Relaxed structures from a DFT study of these cases:
- an O vacancy with added 2 F near the interface of SiO2 on Si(001) (model 2)
- an O vacancy near the interface of SiO2 on Si(001) (model 2)

They can include metastable forms and reference structures, such as a clean host or a free molecule. Learned potentials proposed many of the starting structures, and made any amorphous part.

A periodic cell (FH6O84Si167, net moment 1 μB), relaxed in r2SCAN:
258
Lattice="12.1738 0 0 0 12.1738 0 0.0833 -0.0539 29.9199" pbc="T T T"
O 2.868 4.565 0.017
Si 9.031 6.907 0.205
Si 7.005 10.724 0.523
Si 4.178 5.202 0.7
O 7.832 7.905 0.684
Si 0.946 0.405 0.804
O 8.567 5.549 0.964
Si 11.145 7.711 1.04
Si 10.085 2.989 1.073
O 3.891 6.753 1.076
O 2.048 11.411 1.143
H 3.533 1.236 1.188
Si 4.927 1.749 1.23
Si 0.052 4.068 1.172
Si 10.909 11.635 1.239
Si 7.308 8.835 1.934
O 2.999 9.077 1.897
Si 6.16 0.031 2.205
Si 8.757 4.556 2.244
Si 1.145 2.325 2.295
Si 4.809 3.736 2.405
Si 12.059 6.037 2.424
Si 3.547 7.621 2.404
Si 10.994 9.621 2.417
Si 2.518 10.545 2.441
Si 9.934 1.132 2.482
Si 5.595 7.975 3.521
Si 7.943 0.638 3.635
Si 6.785 4.237 3.575
Si 9.043 9.166 3.615
Si 4.364 11.481 3.612
Si 2.982 2.993 3.666
Si 1.786 6.647 3.691
Si 10.303 5.435 3.818
Si 0.623 10.199 3.809
Si 11.664 1.799 3.871
Si 6.149 6.104 4.905
Si 3.688 1.148 4.972
Si 7.334 2.44 5.015
Si 2.409 4.818 5.042
Si 9.653 7.325 5.032
Si 4.941 9.693 5.013
Si 8.504 10.968 5.014
Si 1.227 8.406 5.149
Si 0.049 12.08 5.119
Si 10.993 3.636 5.162
Si 4.3 5.462 6.31
Si 1.902 0.547 6.408
Si 5.497 1.807 6.355
Si 9.134 3.013 6.437
Si 7.871 6.689 6.412
Si 11.505 7.87 6.432
Si 3.1 9.076 6.402
Si 6.713 10.343 6.406
Si 10.345 11.52 6.409
Si 0.635 4.255 6.486
Si 6.102 -0.01 7.745
Si 4.894 3.641 7.716
Si 3.688 7.252 7.745
Si 9.755 1.173 7.771
Si 1.265 2.379 7.77
Si 8.518 4.856 7.767
Si 12.161 6.073 7.816
Si 7.289 8.514 7.771
Si 10.946 9.706 7.784
Si 2.485 10.901 7.772
Si 7.931 0.569 9.115
Si 11.6 1.764 9.122
Si 3.08 3.022 9.116
Si 6.696 4.237 9.126
Si 1.84 6.704 9.126
Si 5.467 7.904 9.135
Si 9.114 9.108 9.133
Si 0.63 10.319 9.119
Si 4.297 11.556 9.123
Si 10.329 5.45 9.157
Si 3.678 1.188 10.494
Si 7.3 2.378 10.466
Si 10.96 3.587 10.464
Si 2.454 4.859 10.456
Si 6.11 6.086 10.476
Si 9.738 7.302 10.495
Si 1.234 8.521 10.514
Si 4.875 9.739 10.498
Si 8.534 10.932 10.498
Si 0.032 12.118 10.515
Si 9.127 2.951 11.815
Si 0.611 4.24 11.791
Si 4.279 5.473 11.819
Si 6.702 10.358 11.848
Si 1.87 0.555 11.878
Si 5.495 1.781 11.87
Si 7.915 6.721 11.855
Si 11.551 7.932 11.86
Si 3.048 9.177 11.877
Si 10.374 11.493 11.875
Si 1.261 2.43 13.141
Si 8.511 4.814 13.093
Si 12.133 6.06 13.132
Si 3.698 7.322 13.149
Si 9.722 1.125 13.211
Si 4.913 3.648 13.175
Si 7.36 8.589 13.225
Si 10.987 9.712 13.331
Si 6.042 12.117 13.268
Si 2.438 10.936 13.358
Si 1.804 6.732 14.386
Si 11.61 1.784 14.452
Si 3.09 3.031 14.505
Si 6.746 4.259 14.531
Si 10.279 5.419 14.465
Si 5.523 7.956 14.518
Si 7.882 0.508 14.601
Si 9.141 9.159 14.713
Si 0.605 10.341 14.774
Si 4.276 11.497 14.758
Si 2.555 4.975 15.695
Si 10.983 3.591 15.773
Si 6.36 6.195 15.819
Si 7.412 2.435 15.85
Si 9.411 7.103 15.876
Si 12.154 0.136 16.026
Si 3.672 1.278 15.969
Si 1.167 8.342 15.979
Si 4.868 9.566 16.125
Si 8.49 10.977 16.169
O 7.877 6.641 16.433
Si 0.618 4.471 16.955
Si 4.228 6.029 17.035
Si 11.494 7.281 17.134
Si 5.577 1.982 17.202
Si 9.364 2.597 17.186
Si 10.105 0.266 17.259
Si 3.218 8.223 17.303
Si 1.799 0.9 17.355
O 12.132 5.844 17.595
Si 6.75 9.953 17.56
O 5.335 3.334 18.071
O 6.037 0.841 18.25
H 2.177 11.939 18.233
Si 1.464 2.989 18.526
O 11.343 8.083 18.526
O 9.16 3.379 18.632
Si 4.28 4.392 18.7
O 3.012 8.534 18.901
O 2.907 3.584 19.019
Si 6.024 11.608 19.038
O 9.909 10.156 19.181
O 8.844 7.834 19.412
Si 7.29 8.377 19.361
Si 10.492 11.648 19.421
O 6.257 7.114 19.492
Si 10.251 8.635 19.562
O 4.534 11.391 19.639
O 0.488 2.933 19.812
O 12.066 11.689 19.848
O 4.876 4.932 20.097
Si 8.918 3.215 20.236
O 7.077 11.694 20.268
O 7.912 1.976 20.468
Si 2.946 8.337 20.517
H 7.077 9.193 20.576
O 9.655 0.064 20.675
Si 5.384 6.359 20.661
O 2.322 0.029 20.8
O 8.24 4.506 20.94
O 1.446 7.922 20.941
Si 8.126 0.478 21.036
O 10.324 2.897 20.958
O 4.078 7.267 20.993
O 10.977 8.641 20.988
Si 3.656 11.288 20.995
Si 11.906 2.757 21.229
O 3.263 9.745 21.223
Si 0.748 12.096 21.183
Si 12.207 7.893 21.741
O 0.16 1.301 21.779
O 11.742 6.352 21.805
O 6.322 5.992 21.931
O 4.541 11.761 22.248
O 0.148 3.845 22.323
Si 7.357 4.781 22.292
O 0.637 10.948 22.28
H 7.93 0.381 22.482
O 6.609 3.399 22.719
Si 12.048 5.29 22.982
O 0.12 8.616 23.192
O 8.284 5.218 23.543
Si 12.21 10.194 23.568
O 1.19 5.824 23.718
Si 4.577 0.04 23.801
O 4.968 1.604 23.78
O 10.691 10.723 23.77
O 10.837 5.309 24.028
Si 6.163 2.633 24.085
O 3.12 11.944 24.444
Si 9.442 4.798 24.609
O 5.692 11.415 24.635
O 9.568 3.183 24.72
O 7.38 1.802 24.771
O 3.343 5.047 24.802
O 8.189 10.685 24.77
O 5.623 6.37 24.948
O 0.948 10.516 24.863
O 6.322 8.894 24.957
Si 9.724 11.101 25.018
O 5.657 3.759 25.112
O 9.715 0.548 25.209
Si 1.802 5.415 25.154
Si 8.867 1.91 25.418
Si 4.793 5.074 25.445
Si 6.715 10.407 25.352
Si 2.367 10.982 25.509
O 1.059 4.018 25.588
Si 6.02 7.621 25.894
O 3.312 9.734 25.883
O 9.153 5.464 26.048
O 1.742 6.635 26.186
O 10.288 10.205 26.224
O 2.963 2.408 26.504
Si 1.455 2.949 26.737
O 7.35 7.263 26.747
O 0.474 1.637 26.819
O 4.823 7.914 26.925
O 2.092 11.755 26.899
O 8.761 2.219 27.003
O 6.658 10.553 26.985
H 3.686 2.631 27.101
O 4.682 5.133 27.067
F 11.767 6.428 27.242
Si 8.241 6.019 27.254
Si 3.639 8.957 27.293
Si 0.982 7.297 27.536
O 12.174 8.726 27.499
Si 11.159 9.943 27.558
Si 0.871 0.296 27.663
O 7.265 4.791 27.707
O 2.349 8.303 27.927
O 11.874 11.386 27.852
O 5.379 2.908 28.073
O 1.304 3.719 28.134
Si 5.733 4.502 28.106
O 5.474 0.282 28.288
O 4.382 10.031 28.316
Si 5.778 10.846 28.338
O 9.207 0.147 28.506
Si 8.842 1.722 28.519
O 9.081 6.545 28.539
O 10.014 9.8 28.753
O 1.304 6.316 28.899
Si 5.834 1.675 29.03
O 1.283 0.771 29.174
O 7.424 1.858 29.281
Si 1.451 4.781 29.314
O 9.862 2.622 29.399
O 5.503 5.125 29.577
Si 9.376 11.08 29.562
H 12.163 8.053 29.896

A periodic cell (FH6O84Si167, charge -1), relaxed in r2SCAN:
258
Lattice="12.1738 0 0 0 12.1738 0 0.0833 -0.0539 29.9199" pbc="T T T"
H 0.042 8.164 0.122
Si 9.11 6.96 0.198
Si 7.034 10.733 0.529
Si 4.189 5.247 0.701
O 7.883 7.909 0.699
Si 0.953 0.398 0.839
O 8.675 5.561 0.898
H 3.541 1.234 1.129
Si 10.097 2.989 1.082
O 3.968 6.806 1.083
Si 11.204 7.746 1.103
Si 4.932 1.751 1.202
Si 0.065 4.07 1.178
O 2.064 11.411 1.16
Si 10.924 11.633 1.267
Si 7.337 8.844 1.945
O 3.01 9.089 1.901
Si 6.16 0.042 2.202
Si 8.772 4.584 2.209
Si 1.154 2.326 2.307
Si 4.78 3.737 2.385
Si 12.083 6.035 2.446
Si 3.581 7.645 2.425
Si 9.94 1.141 2.488
Si 11.014 9.646 2.473
Si 2.534 10.553 2.465
Si 6.777 4.267 3.531
Si 5.617 8.005 3.526
Si 7.941 0.655 3.628
Si 9.05 9.185 3.625
Si 4.374 11.492 3.617
Si 2.981 2.998 3.68
Si 1.819 6.66 3.69
Si 10.301 5.445 3.81
Si 0.652 10.214 3.834
Si 11.663 1.809 3.88
Si 6.151 6.117 4.895
Si 3.692 1.157 4.977
Si 7.33 2.472 4.988
Si 2.412 4.831 5.048
Si 9.659 7.338 5.035
Si 4.955 9.715 5.026
Si 8.506 10.992 5.016
Si 0.063 12.101 5.131
Si 10.984 3.649 5.16
Si 1.24 8.414 5.16
Si 5.502 1.828 6.345
Si 4.307 5.475 6.305
Si 1.907 0.559 6.418
Si 9.126 3.027 6.428
Si 7.876 6.697 6.4
Si 11.516 7.879 6.426
Si 3.115 9.087 6.401
Si 6.721 10.36 6.408
Si 10.347 11.536 6.403
Si 0.631 4.268 6.481
Si 6.106 0.012 7.738
Si 4.892 3.655 7.712
Si 3.691 7.266 7.743
Si 9.748 1.188 7.762
Si 1.257 2.396 7.767
Si 8.511 4.868 7.763
Si 12.152 6.084 7.814
Si 7.293 8.525 7.763
Si 10.947 9.72 7.776
Si 2.49 10.913 7.772
Si 7.928 0.583 9.111
Si 11.591 1.777 9.116
Si 3.073 3.038 9.108
Si 6.696 4.247 9.12
Si 1.84 6.714 9.117
Si 5.475 7.914 9.127
Si 9.117 9.115 9.123
Si 0.626 10.33 9.111
Si 4.298 11.57 9.116
Si 10.327 5.458 9.151
Si 3.666 1.204 10.482
Si 7.292 2.389 10.463
Si 10.946 3.597 10.461
Si 2.445 4.873 10.451
Si 6.105 6.095 10.47
Si 9.73 7.311 10.49
Si 1.227 8.533 10.504
Si 4.873 9.753 10.484
Si 8.53 10.943 10.487
Si 12.196 12.131 10.506
Si 9.118 2.96 11.813
Si 0.602 4.252 11.781
Si 4.277 5.485 11.808
Si 7.912 6.722 11.85
Si 6.695 10.368 11.835
Si 1.858 0.569 11.867
Si 5.479 1.796 11.855
Si 11.545 7.94 11.853
Si 3.045 9.186 11.861
Si 10.363 11.504 11.867
Si 1.245 2.445 13.132
Si 8.496 4.817 13.098
Si 12.122 6.069 13.125
Si 3.69 7.335 13.134
Si 9.71 1.135 13.208
Si 4.898 3.661 13.167
Si 7.347 8.596 13.207
Si 6.019 12.131 13.246
Si 10.972 9.723 13.322
Si 2.424 10.947 13.338
Si 11.599 1.797 14.448
Si 1.804 6.734 14.37
Si 3.075 3.047 14.49
Si 6.728 4.262 14.53
Si 10.271 5.426 14.462
Si 5.517 7.964 14.505
Si 7.851 0.52 14.577
Si 9.119 9.162 14.698
Si 4.254 11.513 14.738
Si 0.593 10.352 14.758
Si 2.534 4.982 15.694
Si 10.968 3.601 15.778
Si 6.346 6.205 15.809
Si 7.374 2.43 15.852
Si 9.398 7.112 15.866
Si 12.134 0.143 16.016
Si 3.641 1.292 15.951
Si 1.16 8.35 15.951
Si 4.844 9.582 16.099
Si 8.434 10.981 16.132
O 7.863 6.649 16.427
Si 0.603 4.483 16.965
Si 4.215 6.044 17.023
Si 11.491 7.296 17.104
Si 10.038 0.278 17.171
Si 5.534 1.98 17.201
Si 9.328 2.614 17.171
Si 3.208 8.234 17.273
Si 1.78 0.913 17.353
O 12.115 5.862 17.596
Si 6.694 9.995 17.558
O 5.322 3.363 18.032
H 2.21 11.957 18.215
O 5.913 0.861 18.307
Si 1.462 3.006 18.534
O 11.356 8.141 18.473
O 9.127 3.375 18.635
Si 4.279 4.414 18.69
O 3.034 8.559 18.874
O 2.909 3.605 19.021
Si 5.969 11.623 19.084
O 9.973 10.189 19.224
O 8.836 7.876 19.299
Si 7.28 8.406 19.318
Si 10.464 11.723 19.31
O 6.264 7.132 19.482
Si 10.253 8.642 19.523
O 12.058 11.975 19.574
O 0.516 2.951 19.844
O 4.521 11.362 19.762
O 4.913 4.93 20.084
Si 8.907 3.238 20.245
O 7.074 11.726 20.27
O 7.886 2.017 20.512
Si 2.923 8.305 20.477
O 9.66 0.139 20.588
Si 5.397 6.367 20.645
H 7.11 9.206 20.553
O 2.255 -0.032 20.829
O 1.418 7.842 20.829
O 10.325 2.925 20.946
Si 8.139 0.503 21.022
O 8.257 4.536 20.969
O 4.069 7.25 20.96
O 10.909 8.486 20.967
Si 0.648 12.099 21.017
Si 3.583 11.234 21.081
Si 11.898 2.733 21.232
O 3.172 9.688 21.246
Si 12.211 7.844 21.688
O 0.12 1.261 21.761
O 11.796 6.289 21.803
O 0.187 10.788 21.79
O 6.333 6.022 21.929
Si 7.363 4.812 22.315
O 0.141 3.778 22.371
O 4.385 11.659 22.391
H 8 0.363 22.471
O 6.606 3.444 22.749
Si 12.06 5.241 22.985
O 0.193 8.625 23.106
Si 0.124 10.248 23.32
O 8.281 5.225 23.59
O 5.04 1.565 23.716
O 1.202 5.743 23.75
Si 4.623 0.011 23.907
O 10.855 10.745 23.874
O 10.841 5.308 24.023
O 1.409 10.908 24.023
Si 6.143 2.654 24.095
O 5.886 11.404 24.545
Si 9.461 4.785 24.627
O 7.375 1.882 24.824
O 9.597 3.171 24.752
O 8.319 10.544 24.79
O 3.345 12.071 24.843
O 5.547 6.346 24.947
O 6.358 8.853 24.93
O 5.494 3.743 25.086
Si 9.819 11.064 25.068
O 9.685 0.515 25.238
O 3.194 5.148 25.175
Si 1.611 5.39 25.263
Si 6.808 10.356 25.323
Si 8.871 1.902 25.45
Si 2.245 10.889 25.477
Si 4.736 5.074 25.553
O 0.838 4.009 25.673
O 3.406 9.76 25.846
H 2.953 1.483 25.92
Si 6.037 7.586 25.866
F 0.993 9.818 26.004
O 9.243 5.463 26.081
O 1.223 6.643 26.21
O 2.796 2.355 26.318
O 10.367 10.19 26.305
Si 1.321 2.853 26.722
O 7.376 7.209 26.696
O 2.014 11.833 26.83
O 4.873 7.919 26.93
O 0.297 1.584 26.95
O 8.78 2.205 27.035
O 6.71 10.514 26.959
O 4.827 5.18 27.161
Si 3.739 9.023 27.239
Si 8.312 6.035 27.274
Si 1.105 7.441 27.617
Si 11.17 9.836 27.648
Si 0.832 0.229 27.73
O 11.954 8.403 27.703
O 7.393 4.81 27.81
O 2.446 8.309 27.913
O 5.564 2.912 28.078
O 1.407 3.659 28.113
O 11.978 11.192 28.052
Si 5.854 4.494 28.178
O 5.559 0.281 28.252
O 4.436 10.055 28.309
Si 5.853 10.85 28.32
O 9.31 0.121 28.497
Si 8.902 1.687 28.544
O 9.181 6.641 28.509
O 1.016 6.245 28.744
O 9.985 9.744 28.806
Si 5.91 1.66 29.028
O 1.289 0.758 29.206
Si 1.414 4.751 29.274
O 7.504 1.761 29.35
O 9.914 2.619 29.398
O 5.568 5.098 29.648
Si 9.402 11.07 29.593
O 2.938 4.72 29.853

A periodic cell (FH6O84Si167, charge -1), relaxed in r2SCAN:
258
Lattice="12.1738 0 0 0 12.1738 0 0.0833 -0.0539 29.9199" pbc="T T T"
H 12.151 8.197 0.074
Si 9.074 6.971 0.196
Si 7.037 10.767 0.545
Si 4.127 5.265 0.655
O 7.858 7.953 0.662
Si 0.946 0.425 0.823
O 8.614 5.601 0.933
H 3.541 1.246 1.123
Si 10.07 3.028 1.076
O 3.903 6.817 1.057
Si 11.17 7.773 1.085
Si 4.927 1.775 1.217
Si 0.035 4.118 1.209
O 2.054 11.438 1.156
Si 10.92 11.662 1.265
Si 7.327 8.861 1.938
O 2.996 9.109 1.891
Si 6.155 0.066 2.215
Si 8.744 4.606 2.226
Si 1.139 2.354 2.297
Si 4.745 3.774 2.365
Si 3.557 7.659 2.412
Si 9.929 1.171 2.477
Si 12.055 6.083 2.46
Si 11 9.669 2.465
Si 2.522 10.573 2.459
Si 6.747 4.283 3.53
Si 5.6 8.012 3.509
Si 7.939 0.673 3.634
Si 9.041 9.196 3.621
Si 4.363 11.506 3.617
Si 2.966 3.017 3.676
Si 1.804 6.682 3.696
Si 10.281 5.467 3.821
Si 0.643 10.228 3.829
Si 11.653 1.827 3.873
Si 6.137 6.134 4.896
Si 3.682 1.173 4.973
Si 7.314 2.487 4.988
Si 2.4 4.847 5.048
Si 9.646 7.357 5.045
Si 4.946 9.721 5.018
Si 8.498 11.002 5.015
Si 0.053 12.116 5.124
Si 10.979 3.664 5.159
Si 1.231 8.434 5.165
Si 5.493 1.834 6.348
Si 4.298 5.484 6.308
Si 1.899 0.567 6.415
Si 9.118 3.039 6.424
Si 7.864 6.708 6.405
Si 11.51 7.889 6.432
Si 3.11 9.096 6.405
Si 6.712 10.364 6.405
Si 10.341 11.543 6.401
Si 0.627 4.275 6.484
Si 6.099 0.014 7.738
Si 4.888 3.662 7.715
Si 3.686 7.272 7.749
Si 9.741 1.196 7.759
Si 1.256 2.4 7.769
Si 8.508 4.876 7.764
Si 12.151 6.089 7.817
Si 7.286 8.534 7.77
Si 10.943 9.729 7.779
Si 2.486 10.922 7.773
Si 7.924 0.583 9.11
Si 11.589 1.776 9.114
Si 3.074 3.036 9.114
Si 6.697 4.247 9.123
Si 1.839 6.71 9.125
Si 5.472 7.915 9.135
Si 9.116 9.119 9.127
Si 0.625 10.331 9.115
Si 4.295 11.572 9.121
Si 10.328 5.458 9.153
Si 3.672 1.203 10.495
Si 7.292 2.386 10.466
Si 10.948 3.593 10.462
Si 2.446 4.865 10.46
Si 6.108 6.093 10.475
Si 9.736 7.311 10.489
Si 1.226 8.531 10.508
Si 4.872 9.755 10.491
Si 8.532 10.947 10.492
Si 12.197 12.133 10.509
Si 9.123 2.946 11.813
Si 0.603 4.238 11.79
Si 4.285 5.468 11.814
Si 7.924 6.716 11.849
Si 6.7 10.366 11.839
Si 1.859 0.566 11.872
Si 5.49 1.789 11.872
Si 11.546 7.934 11.861
Si 3.045 9.178 11.865
Si 10.369 11.503 11.876
Si 8.5 4.802 13.091
Si 12.123 6.057 13.129
Si 3.698 7.32 13.129
Si 9.721 1.131 13.225
Si 1.241 2.431 13.151
Si 4.9 3.647 13.19
Si 7.367 8.593 13.202
Si 10.98 9.721 13.33
Si 2.428 10.942 13.338
Si 6.046 12.124 13.266
Si 1.813 6.715 14.364
Si 11.6 1.788 14.484
Si 3.068 3.031 14.512
Si 6.749 4.237 14.539
Si 10.27 5.398 14.462
Si 5.539 7.941 14.482
Si 7.885 0.498 14.611
Si 9.13 9.164 14.709
Si 4.265 11.5 14.73
Si 0.604 10.35 14.765
Si 2.517 4.969 15.714
Si 10.967 3.594 15.815
Si 6.357 6.185 15.801
Si 9.402 7.096 15.839
Si 7.403 2.409 15.874
Si 1.186 8.343 15.931
Si 3.644 1.264 15.96
Si 12.143 0.129 16.053
Si 4.888 9.568 16.058
Si 8.487 10.975 16.193
O 7.871 6.64 16.415
Si 0.581 4.516 17.014
Si 4.224 6.023 17.013
Si 11.489 7.329 17.063
Si 5.541 1.954 17.19
Si 9.354 2.568 17.22
Si 3.259 8.234 17.217
Si 10.118 0.225 17.334
Si 1.78 0.924 17.372
O 12.099 5.911 17.629
Si 6.715 9.967 17.557
O 5.29 3.325 18.025
O 5.934 0.824 18.276
O 11.293 8.306 18.333
H 2.136 11.992 18.298
Si 1.436 3.008 18.563
O 9.126 3.371 18.654
Si 4.266 4.39 18.688
O 3.183 8.626 18.803
O 2.885 3.61 19.042
Si 5.936 11.591 19.068
O 8.848 7.762 19.256
Si 7.305 8.34 19.281
O 9.741 10.146 19.336
O 6.273 7.076 19.42
Si 10.214 8.619 19.483
Si 10.437 11.598 19.538
O 4.451 11.357 19.676
O 0.492 2.872 19.864
O 11.977 11.518 20.035
O 4.924 4.892 20.074
Si 8.895 3.209 20.26
O 6.993 11.71 20.292
Si 2.964 8.292 20.378
O 7.84 2.009 20.494
O 1.459 7.743 20.543
H 7.148 9.126 20.527
Si 5.405 6.343 20.599
O 9.568 0.109 20.717
O 4.089 7.235 20.898
O 10.985 8.454 20.864
O 2.225 12.105 20.91
O 10.302 2.863 20.96
O 8.265 4.519 20.984
Si 3.565 11.203 21.032
Si 8.035 0.503 21.058
O 3.172 9.649 21.207
Si 11.876 2.67 21.262
Si 0.66 11.947 21.39
Si 0.142 7.778 21.509
O 11.857 6.226 21.653
O 0.08 1.224 21.831
O 6.326 6.029 21.897
Si 7.342 4.819 22.299
O 4.503 11.624 22.273
O 0.108 3.75 22.374
H 7.816 0.416 22.502
O 0.592 10.913 22.559
O 6.572 3.454 22.727
O 0.478 8.549 22.843
Si 12.029 5.246 22.908
O 8.214 5.267 23.59
O 4.983 1.571 23.672
O 1.149 5.749 23.709
Si 4.579 0.012 23.782
Si 12.144 9.857 23.777
O 10.68 10.72 23.78
O 10.786 5.351 23.923
Si 6.089 2.665 24.062
O 3.14 11.987 24.476
Si 9.429 4.837 24.583
O 9.542 3.224 24.707
O 5.701 11.434 24.656
O 7.309 1.919 24.83
F 11.506 8.724 24.826
O 8.179 10.662 24.774
O 5.421 3.751 25.044
O 5.585 6.367 24.958
O 6.295 8.897 24.965
O 1.022 10.425 24.959
Si 9.717 11.121 24.985
O 9.632 0.582 25.134
O 3.2 5.254 25.065
Si 1.609 5.417 25.199
Si 8.831 1.95 25.402
Si 6.715 10.409 25.357
Si 4.716 5.113 25.5
Si 2.398 10.992 25.513
O 0.933 3.989 25.627
Si 6.03 7.614 25.888
O 3.418 9.784 25.906
O 9.225 5.495 26.056
O 1.222 6.632 26.196
O 10.213 10.389 26.338
O 2.909 2.501 26.526
O 7.369 7.251 26.721
O 0.451 1.562 26.848
Si 1.367 2.92 26.769
O 2.181 11.776 26.925
O 8.79 2.238 26.999
O 4.853 7.905 26.96
O 6.657 10.538 26.997
O 4.748 5.163 27.118
H 3.609 2.629 27.173
Si 8.289 6.041 27.254
Si 3.74 9.019 27.294
Si 1.057 7.472 27.567
O 11.977 8.528 27.551
Si 11.112 9.918 27.57
Si 0.92 0.234 27.691
O 7.329 4.815 27.748
O 2.402 8.334 27.889
O 12.04 11.21 27.922
O 5.446 2.92 28.072
Si 5.794 4.512 28.14
O 1.161 3.705 28.157
O 5.497 0.294 28.288
O 4.426 10.034 28.38
Si 5.827 10.865 28.37
O 9.303 0.176 28.515
Si 8.89 1.74 28.513
O 9.152 6.604 28.515
O 0.927 6.312 28.73
O 10.011 9.796 28.801
Si 5.877 1.682 29.036
O 1.291 0.776 29.186
O 7.47 1.832 29.283
Si 1.321 4.824 29.285
O 9.88 2.679 29.388
O 5.514 5.122 29.606
Si 9.402 11.112 29.59
O 2.89 4.755 29.756
